Relaxed structures: Ti3Sn on amorphous ZrO2

The learned potential PET-MAD made the oxide and the electrode by melting and quenching. DFT then relaxed the atoms toward forces of 0.1 eV/Å.

A periodic stack of oxide and electrode (O84Sn15Ti46Zr42), relaxed in r2SCAN:
187
Lattice="10.5 0 0 0 10.5 0 0 0 25.8366" pbc="T T T"
Zr 6.117 7.97 0.115
Zr 7.515 1.271 0.173
Zr 3.597 10.07 0.265
Zr 3.324 2.999 0.743
O 7.121 3.258 0.818
O 6.588 10.048 0.874
O 9.444 1.899 1.112
O 5.459 6.189 1.108
Zr 9.292 6.382 1.14
O 9.902 4.414 1.218
O 4.405 8.458 1.25
O 1.782 9.935 1.22
O 1.519 2.312 1.342
O 7.712 7.86 1.484
O 4.232 1.196 1.666
O 1.896 7.041 1.726
O 9.969 9.839 1.831
O 3.752 4.37 2.168
Zr 8.43 3.332 2.428
Zr 3.764 6.7 2.361
Zr 0.484 1.096 2.467
O 7.499 1.249 2.494
O 7.978 5.393 2.497
Zr 7.981 9.572 2.5
Zr 1.094 8.455 2.921
O 9.808 7.279 3.008
Zr 5.481 1.017 3.243
O 3.16 8.381 3.504
O 10.025 2.468 3.589
O 5.793 2.924 3.816
O 6.371 9.72 3.762
O 1.214 10.41 3.916
O 2.464 5.697 4.129
Zr 3.904 4.144 4.236
O 5 6.007 4.214
Zr 8.57 6.173 4.278
O 8.937 9.658 4.442
O 2.318 2.992 4.603
O 8.243 4.014 4.559
O 4.132 0.652 4.78
O 10.24 5.519 5.113
O 0.958 8.164 5.102
Zr 3.492 9.212 5.27
Zr 10.236 3.425 5.403
O 7.403 7.337 5.411
Zr 7.284 9.535 5.697
Zr 6.789 3.075 5.754
Zr 1.626 6.26 5.777
Zr 0.154 10.017 5.823
O 7.072 1.086 5.868
O 4.673 3.113 6.021
O 5.369 8.795 6.01
O 0.603 1.587 6.113
Zr 5.336 6.711 6.077
Zr 2.883 1.832 6.178
O 3.339 7.375 6.175
O 2.247 10.228 6.512
O 6.436 4.964 6.713
O 1.117 4.147 6.803
O 8.928 2.814 6.857
O 8.881 9.978 7.08
Ti 8.063 1.265 7.846
Ti 4.791 3.903 7.875
Ti 0.336 2.363 8.024
Ti 2.269 4.729 8.261
Ti 1.952 10.239 8.435
Sn 5.071 0.637 8.463
Ti 7.187 5.224 8.531
Sn 9.963 6.465 8.804
Ti 9.687 9.512 8.877
Sn 4.655 6.69 9.214
Ti 2.819 2.304 9.274
Ti 6.401 2.693 9.914
Ti 1.724 7.626 10.155
Ti 7.379 7.721 10.223
Ti 7.26 0.018 10.271
Ti 9.724 1.321 10.362
Sn 8.818 3.935 10.35
Ti 1.067 4.187 10.391
Ti 3.976 9.425 10.634
Ti 3.977 4.347 10.776
Ti 1.586 0.025 10.963
Ti 4.391 1.509 11.294
Ti 6.472 5.391 11.27
Ti 9.268 9.307 11.729
Ti 9.723 6.435 11.751
Ti 4.59 7.52 11.995
Ti 7.79 1.869 12.423
Ti 2.352 2.783 12.49
Sn 2.029 5.699 12.533
Ti 6.112 10.163 12.63
Ti 10.285 3.547 12.718
Ti 1.777 8.563 12.721
Ti 7.301 7.645 12.981
Sn 0.147 0.781 13.217
Ti 5.075 3.123 13.246
Ti 3.43 0.243 13.463
Sn 7.858 4.845 13.664
Ti 4.926 5.761 13.661
Sn 9.993 7.819 14.449
Ti 5.095 8.666 14.633
Ti 8.348 10.042 14.665
Ti 9.002 2.553 14.894
Ti 2.477 7.245 14.871
Sn 6.238 1.339 15.022
Ti 3.003 4.384 15.034
Ti 0.196 5.068 14.963
Ti 1.274 2.404 15.188
Ti 1.645 9.819 15.467
Ti 7.417 7.189 15.698
Sn 3.541 1.216 16.449
Sn 4.724 6.289 16.509
Sn 7.978 4.585 16.782
Sn 10.235 0.748 16.887
Sn 6.772 9.679 16.988
Ti 5.307 3.414 17.097
Ti 2.003 5.985 17.334
Ti 3.897 8.877 17.323
Ti 7.837 1.89 17.405
Ti 0.111 3.666 17.374
Ti 9.873 6.545 17.423
Sn 1.164 8.706 18.023
O 4.77 3.486 18.937
O 2.471 5.385 19.134
O 0.635 3.371 19.213
O 4.191 9.066 19.194
O 8.032 1.917 19.345
O 9.368 6.425 19.269
O 7.386 8.419 19.71
Zr 3.436 7.235 19.935
Zr 0.508 5.369 19.988
Zr 7.49 10.331 19.983
Zr 6.417 3.023 20.099
O 5.712 0.884 20.239
O 2.808 1.754 20.389
Zr 9.879 2.239 20.408
O 9.514 0.064 20.488
Zr 3.289 3.742 20.456
Zr 3.845 0.097 20.61
Zr 7.913 6.737 20.684
O 6.935 4.877 20.806
O 4.33 5.676 20.818
Zr 0.305 9.053 20.929
O 1.683 7.389 21.011
O 9.613 4.198 21.072
O 1.744 4.6 21.505
O 9.454 7.74 21.621
O 4.965 3.305 21.686
O 4.068 8.571 21.725
O 8.1 2.247 21.815
O 1.893 9.949 21.812
O 6.28 7.375 21.887
O 7.384 10.152 22.1
O 0.155 1.619 22.244
Zr 5.523 5.613 22.521
O 4.26 0.558 22.593
O 8.243 5.96 22.738
Zr 8.579 3.96 22.909
Zr 5.862 9.111 22.932
O 2.806 2.912 23.062
Zr 2.511 7.997 23.055
Zr 8.901 0.699 23.17
Zr 2.041 1.066 23.233
O 3.446 6.185 23.274
O 10.118 9.44 23.343
Zr 1.825 4.893 23.511
O 0.923 6.829 23.525
Zr 4.946 2.336 23.59
O 6.551 4.028 23.593
Zr 9.168 7.461 23.751
O 10.368 4.339 23.916
O 7.392 8.425 24.212
O 6.436 1.169 24.282
O 8.793 2.458 24.424
O 5.705 6.436 24.41
O 2.157 9.461 24.512
O 4.769 9.066 24.621
O 0.729 1.206 24.787
O 3.507 1.339 24.992
O 8.857 0.01 25.17
O 4.686 3.66 25.214
O 1.961 4.044 25.397
O 8.142 5.917 25.393
Zr 0.235 9.741 25.516
Zr 0.076 3.073 25.607
Zr 6.31 4.888 25.637
O 10.08 7.803 25.644

A periodic stack of oxide and electrode (O84Sn15Ti46Zr42), relaxed in r2SCAN:
187
Lattice="10.5 0 0 0 10.5 0 0 0 25.9527" pbc="T T T"
Zr 8.507 9.309 0.002
O 4.365 3.128 0.135
O 9.254 4.276 0.089
O 4.817 10.194 0.144
Zr 2.475 5.533 0.204
Zr 6.691 6.256 0.237
Zr 8.274 2.434 0.254
O 0.942 1.028 0.555
O 4.733 6.795 0.678
Zr 2.534 2.352 0.808
O 6.369 1.703 0.871
O 8.764 0.604 1.008
O 6.791 4.395 1.165
O 2.518 7.521 1.195
O 6.909 8.975 1.317
O 8.4 6.627 1.384
O 9.759 8.972 1.763
O 0.701 5.774 1.883
Zr 5.351 3.366 2.061
O 3.13 4.295 2.053
Zr 5.94 0.148 2.174
Zr 10.428 0.532 2.233
O 4.131 1.454 2.177
O 8.941 2.839 2.222
Zr 9.368 4.914 2.177
Zr 0.851 7.748 2.558
O 1.6 1.941 2.771
O 4.338 9.316 2.771
O 6.217 6.775 2.899
Zr 4.235 7.352 2.852
Zr 7.895 8.049 2.945
O 1.468 9.78 2.86
O 6.435 2.149 3.459
O 7.24 9.963 3.584
Zr 2.991 0.526 3.656
Zr 1.973 3.865 3.791
O 10.457 3.961 3.825
O 9.718 7.3 3.779
O 5.193 4.306 3.934
O 2.382 7.341 3.853
O 8.015 4.782 3.978
O 9.698 0.998 4.057
Zr 8.639 2.77 4.33
O 3.271 2.472 4.629
O 4.747 0.416 4.942
Zr 6.404 5.74 4.941
O 4.629 6.882 4.934
O 7.36 7.795 4.941
Zr 5.268 2.576 5.255
O 1.968 0.195 5.443
O 2.359 4.945 5.366
Zr 6.936 9.882 5.686
O 7.129 1.512 5.899
Zr 2.769 6.768 5.867
Zr 9.244 7.424 5.931
O 9.103 9.61 5.915
Zr 0.032 0.587 5.975
O 9.8 2.518 6.112
O 0.776 7.31 6.144
O 6.182 4.134 6.339
O 7.758 6.128 6.764
Zr 3.635 10.462 6.766
O 5.432 9.432 6.954
O 2.843 8.58 7.188
O 4.665 1.904 7.42
Ti 0.907 8.097 7.94
Ti 7.062 1.674 7.969
Ti 9.712 2.794 8.001
Ti 7.315 4.586 8.008
Ti 8.913 9.661 8.039
Ti 7.885 7.325 8.473
Ti 6.126 9.55 8.745
Sn 1.017 0.486 8.841
Sn 3.312 5.621 8.798
Ti 4.824 3.256 8.938
Sn 10.218 5.436 8.907
Ti 3.294 8.518 9.149
Ti 3.872 0.804 9.481
Ti 1.736 3.283 9.687
Ti 5.586 6.93 10.108
Ti 9.007 0.945 10.191
Ti 10.106 8.295 10.194
Ti 8.368 3.344 10.411
Ti 6.347 1.438 10.67
Ti 8.255 6.097 10.863
Ti 1.652 6.808 10.916
Ti 7.759 8.793 10.917
Ti 4.722 9.324 11.337
Ti 1.949 9.85 11.312
Ti 3.894 2.166 11.514
Sn 5.953 4.444 11.614
Ti 3.123 4.629 11.636
Ti 10.48 4.69 11.698
Ti 0.99 2.174 12.047
Sn 9.874 10.142 12.537
Ti 3.716 7.239 12.667
Ti 6.481 7.153 12.79
Ti 9.809 7.262 12.768
Ti 6.628 10.438 12.981
Ti 8.51 2.051 13.243
Ti 3.69 0.191 13.454
Ti 8.156 5.009 13.489
Ti 1.693 5.662 13.577
Ti 5.863 2.565 13.748
Ti 1.57 8.71 13.937
Sn 2.998 2.953 14.082
Ti 4.869 5.229 14.39
Sn 10.452 3.621 14.462
Ti 1.04 0.849 14.552
Ti 8.324 8.92 14.613
Ti 5.263 8.662 14.666
Ti 10.101 6.447 15.38
Ti 6.299 0.619 15.722
Sn 2.919 7.022 15.682
Ti 7.696 3.706 15.774
Sn 7.093 6.589 15.775
Sn 8.987 1.072 15.967
Ti 3.429 0.747 16.095
Sn 0.264 9.095 16.45
Sn 5.061 3.138 16.614
Ti 2.386 4.322 16.611
Sn 10.109 4.217 17.287
Sn 1.158 1.653 17.439
Sn 4.995 9.205 17.419
Ti 7.927 9.156 17.412
Ti 4.658 5.904 17.588
O 3.018 5.012 18.349
Zr 6.61 1.161 18.832
O 8.274 10.487 18.909
O 7.634 3.038 19.302
O 5.606 6.173 19.302
O 1.581 7.212 19.591
O 5.15 2.376 19.836
Zr 1.507 5.262 19.785
Zr 5.986 4.228 19.862
O 8.088 8.066 19.928
Zr 5.939 8.201 19.948
O 0.648 10.035 20.032
O 0.636 3.282 20.325
O 5.876 10.316 20.345
O 9.895 5.464 20.408
Zr 9.224 9.811 20.573
Zr 9.113 3.453 20.727
O 3.08 0.019 20.819
Zr 1.332 1.374 20.836
Zr 2.065 8.679 20.786
O 4.09 7.944 20.899
O 9.505 1.399 21.195
O 7.502 4.913 21.185
O 3.002 2.424 21.425
Zr 8.698 6.69 21.417
Zr 4.679 1.151 21.483
O 2.59 5.326 21.494
O 10.188 8.197 21.719
O 6.926 2.19 21.874
O 5.029 4.863 21.872
O 6.524 7.518 21.998
O 8.06 9.926 22.277
Zr 4.14 6.71 22.489
O 1.024 0.427 22.607
O 2.212 7.713 22.598
O 8.885 3.586 22.847
Zr 3.056 3.853 22.861
Zr 6.592 3.989 23.02
Zr 8.33 1.345 23.106
O 5.208 0.148 23.239
O 9.602 6.194 23.25
O 4.782 2.753 23.307
O 1.179 3.478 23.289
Zr 6.517 9.029 23.44
Zr 0.501 7.736 23.672
O 4.709 8.011 24.01
O 3.379 5.488 24.239
Zr 10.292 4.433 24.289
O 6.604 5.348 24.44
Zr 1.1 0.435 24.548
O 7.049 2.537 24.499
O 9.672 1.807 24.645
O 10.072 9.292 24.621
O 7.436 0.028 24.67
O 2.062 9.1 24.839
O 2.934 1.354 24.927
O 7.413 7.89 24.905
Zr 5.163 1.492 24.98
O 0.907 6.219 24.994
Zr 3.765 8.596 25.698
O 1.474 3.822 25.9

A periodic stack of oxide and electrode (O84Sn15Ti46Zr42), relaxed in r2SCAN:
187
Lattice="10.5 0 0 0 10.5 0 0 0 25.0891" pbc="T T T"
Zr 9.836 3.523 0.327
Zr 3.647 6.887 0.39
O 4.966 8.574 0.428
O 2.665 0.108 0.48
O 1.087 2.361 0.542
Zr 8.831 8.703 0.523
Zr 6.848 5.319 0.648
O 8.617 1.782 0.697
O 1.929 7.868 0.927
Zr 6.585 1.918 1.045
O 0.027 10.087 1.127
O 0.681 4.701 1.351
O 5.105 5.819 1.434
O 7.309 7.419 1.419
O 3.16 3.603 1.506
O 9.859 7.449 1.673
O 5.323 0.485 1.828
O 6.218 3.715 1.895
O 8.442 4.996 1.921
O 7.93 9.859 1.883
Zr 1.962 9.571 2.116
Zr 1.066 6.358 2.331
Zr 6.016 8.988 2.308
Zr 9.467 0.865 2.499
O 3.196 6.52 2.5
O 9.884 2.857 2.656
Zr 1.547 2.983 2.703
Zr 4.327 4.528 2.954
O 1.192 0.826 3.095
O 3.925 9.247 3.074
O 7.548 1.702 3.168
Zr 8.425 6.889 3.235
Zr 7.799 3.745 3.528
O 2.032 4.73 3.643
O 3.632 2.501 3.694
O 1.431 8.348 3.683
O 6.262 7.596 3.777
O 10.332 6.234 3.913
Zr 4.514 0.753 4.131
O 5.855 3.753 4.241
O 6.334 10.122 4.235
Zr 3.476 7.409 4.414
O 9.511 0.444 4.508
O 7.92 5.479 4.574
O 4.351 5.617 4.724
O 8.749 8.28 4.681
O 0.97 2.821 4.919
O 2.946 0.165 5.172
Zr 0.963 0.842 5.351
Zr 7.735 1.09 5.37
Zr 0.138 7.786 5.431
O 8.162 3.093 5.52
O 1.994 6.735 5.593
Zr 6.588 8.446 5.648
Zr 1.337 4.717 5.66
O 5.497 1.683 5.848
O 4.51 8.408 5.896
Zr 4.973 3.82 6.045
O 10.199 5.894 6.412
O 1.054 9.448 6.417
O 3.095 4.311 6.613
Zr 8.266 5.015 6.731
O 6.979 10.168 6.705
O 7.661 7.138 6.821
O 6.197 4.983 7.025
Ti 3.297 9.682 6.95
Ti 5.489 0.614 7.583
Sn 9.648 1.424 7.777
Sn 2.207 1.667 8.093
Ti 0.22 6.362 8.237
Ti 0.516 9.252 8.307
Ti 2.779 4.784 8.499
Ti 8.227 7.65 8.529
Ti 0.354 3.733 8.995
Ti 6.268 5.435 8.981
Sn 2.686 7.608 9.221
Sn 4.989 2.888 9.341
Sn 5.65 8.522 9.472
Ti 7.98 2.692 9.575
Ti 8.755 5.292 9.754
Sn 8.594 10.234 9.861
Ti 3.478 10.478 9.892
Ti 0.724 0.828 10.432
Ti 2.441 3.077 10.772
Ti 4.264 5.6 10.802
Ti 9.87 7.803 10.835
Ti 1.354 5.597 10.919
Ti 10.178 3.26 11.408
Ti 5.466 1.289 11.637
Ti 6.704 4.046 11.582
Ti 6.728 6.862 11.641
Ti 1.869 8.916 11.609
Ti 4.416 8.737 12.045
Ti 7.066 9.531 12.05
Ti 8.095 1.757 12.272
Ti 9.956 9.906 12.471
Ti 2.672 0.833 12.611
Sn 9.066 5.507 12.554
Sn 4.276 3.441 13.036
Ti 3.581 6.347 13.31
Sn 0.865 7.203 13.516
Ti 1.484 4.364 13.648
Sn 0.194 1.775 13.676
Ti 8.53 7.928 13.935
Ti 8.022 0.213 14.337
Ti 6.498 5.506 14.31
Ti 5.146 0.645 14.373
Ti 5.907 8.543 14.401
Ti 3.041 9.021 14.468
Ti 6.633 2.809 14.747
Ti 9.141 3.855 14.782
Ti 0.434 9.643 14.902
Ti 3.642 4.003 15.599
Sn 2.579 1.074 15.809
Sn 4.255 6.788 16.005
Ti 1.085 3.467 16.305
Sn 8.741 6.153 16.252
Ti 1.366 6.261 16.291
Sn 9.391 1.559 16.468
Ti 9.235 9.052 16.558
Ti 4.557 9.545 16.814
Ti 7.01 10.481 17.022
Sn 5.225 2.146 17.07
Ti 6.187 4.77 17.226
Ti 6.7 7.775 17.198
Ti 1.606 9.172 17.292
O 1.082 4.467 17.973
O 1.597 7.304 18.074
O 10.425 9.257 18.191
O 3.241 9.485 18.415
Zr 3.241 4.305 18.521
O 5.046 5.683 18.705
Zr 9.621 4.088 18.817
O 7.451 4.38 18.769
O 7.513 0.2 18.969
O 6.986 7.627 19.044
Zr 3.546 7.417 19.097
Zr 3.684 0.876 19.272
Zr 9.53 0.372 19.367
O 8.752 2.314 19.455
O 2.681 2.692 19.737
O 9.56 5.912 19.74
Zr 0.166 7.593 19.697
Zr 6.762 2.359 19.877
Zr 6.705 5.865 20.127
Zr 6.456 9.367 20.117
O 2.902 5.684 20.188
O 5.406 0.797 20.278
O 9.318 8.965 20.314
O 1.944 8.119 20.538
O 0.001 3.689 20.633
O 5.736 3.89 20.589
O 4.616 8.483 20.576
O 0.143 0.953 20.893
O 2.736 0.465 21.012
Zr 1.463 2.332 21.387
O 7.123 7.824 21.489
O 7.874 5.092 21.736
O 5.296 6.034 21.698
O 7.78 10.339 21.789
O 10.262 7.115 21.941
O 7.172 2.392 22.011
Zr 2.921 9.211 21.952
Zr 9.954 5.112 22.071
Zr 3.211 5.506 22.252
Zr 8.893 8.648 22.325
O 1.521 4.356 22.446
Zr 6.224 4.141 22.659
O 4.191 3.839 22.863
Zr 5.755 7.681 22.994
O 4.747 9.642 23.01
O 3.583 7.368 23.167
O 1.516 9.582 23.246
Zr 8.112 1.187 23.307
O 2.167 1.799 23.3
O 9.951 2.095 23.591
O 7.732 8.028 23.941
O 9.428 9.962 23.88
O 9.58 4.913 24.021
O 5.929 5.952 24.05
Zr 0.805 0.57 24.359
O 6.65 0.521 24.54
O 7.124 3.555 24.539
O 2.922 5.311 24.517
Zr 2.982 3.239 24.596
Zr 4.56 0.069 24.79
O 4.662 2.114 24.915
